Relaxed point defects in GdAl3B4O12 (C2)

Each is one defect in a periodic cell, named by the atoms that it adds and removes. Nearby atoms may have rearranged, and its site needn't be the most stable one. Unless it was free, the lattice is the bulk crystal's, which may come from another functional.

One interstitial H atom (Al9B12Gd3HO36, net moment 20 μB), relaxed in r2SCAN with the lattice free:
61
Lattice="-3.6109 -4.6694 0.0261 -7.225 0.0026 0.0164 -14.2524 0.0672 -16.1783" pbc="T T T"
Gd -17.835 -4.588 -16.127
Al -21.446 -4.104 -16.138
O -19.227 -0.657 -16.055
B -19.303 -2.003 -15.844
O -22.714 -2.726 -15.656
O -18.556 -2.688 -14.934
O -21.184 -3.956 -14.246
O -14.028 -1.151 -14.167
Al -15.178 -2.589 -13.773
O -16.645 -3.804 -13.481
B -16.647 0.028 -13.523
O -16.655 -1.356 -13.436
B -13.063 -0.518 -13.418
Al -18.13 -2.585 -13.128
O -19.312 -4.001 -12.737
O -19.375 -1.225 -12.661
O -14.737 -2.498 -11.981
O -17.756 -2.383 -11.28
B -14.061 -3.212 -11.039
O -14.195 -4.547 -10.839
Al -11.947 -1.113 -10.759
Gd -15.639 -0.708 -10.849
O -16.999 -4.608 -10.65
B -17.103 -3.239 -10.339
O -13.136 -2.554 -10.245
O -16.139 -2.573 -9.545
H -18.101 -3.278 -9.411
O -11.653 -1.338 -8.835
O -11.831 -4.242 -8.643
Al -12.922 -2.73 -8.321
O -14.363 -3.947 -7.996
O -14.357 -1.534 -7.966
B -10.75 -0.658 -8.036
B -14.386 -0.167 -7.992
Al -15.836 -2.749 -7.731
O -9.771 -4.155 -7.37
O -9.858 -1.368 -7.25
O -12.441 -2.56 -6.543
O -8.323 -2.587 -5.828
B -11.703 -3.27 -5.644
O -11.772 -4.626 -5.474
Al -9.56 -1.183 -5.362
Gd -5.921 -0.674 -5.333
O -14.544 -4.617 -5.196
B -7.417 -3.269 -5.041
O -10.833 -2.553 -4.848
O -6.671 -2.553 -4.152
O -9.29 -1.309 -3.452
O -9.346 -4.103 -3.336
Al -10.515 -2.676 -2.954
O -4.753 -1.45 -2.691
B -8.372 -0.599 -2.71
O -12.005 -3.884 -2.633
B -4.769 -0.068 -2.62
Al -6.24 -2.657 -2.349
O -7.406 -1.227 -1.96
O -7.454 -4.034 -1.862
O -10.092 -2.768 -1.161
O -5.924 -2.799 -0.453
B -2.115 -2.075 -0.28
O -2.193 -0.727 -0.087
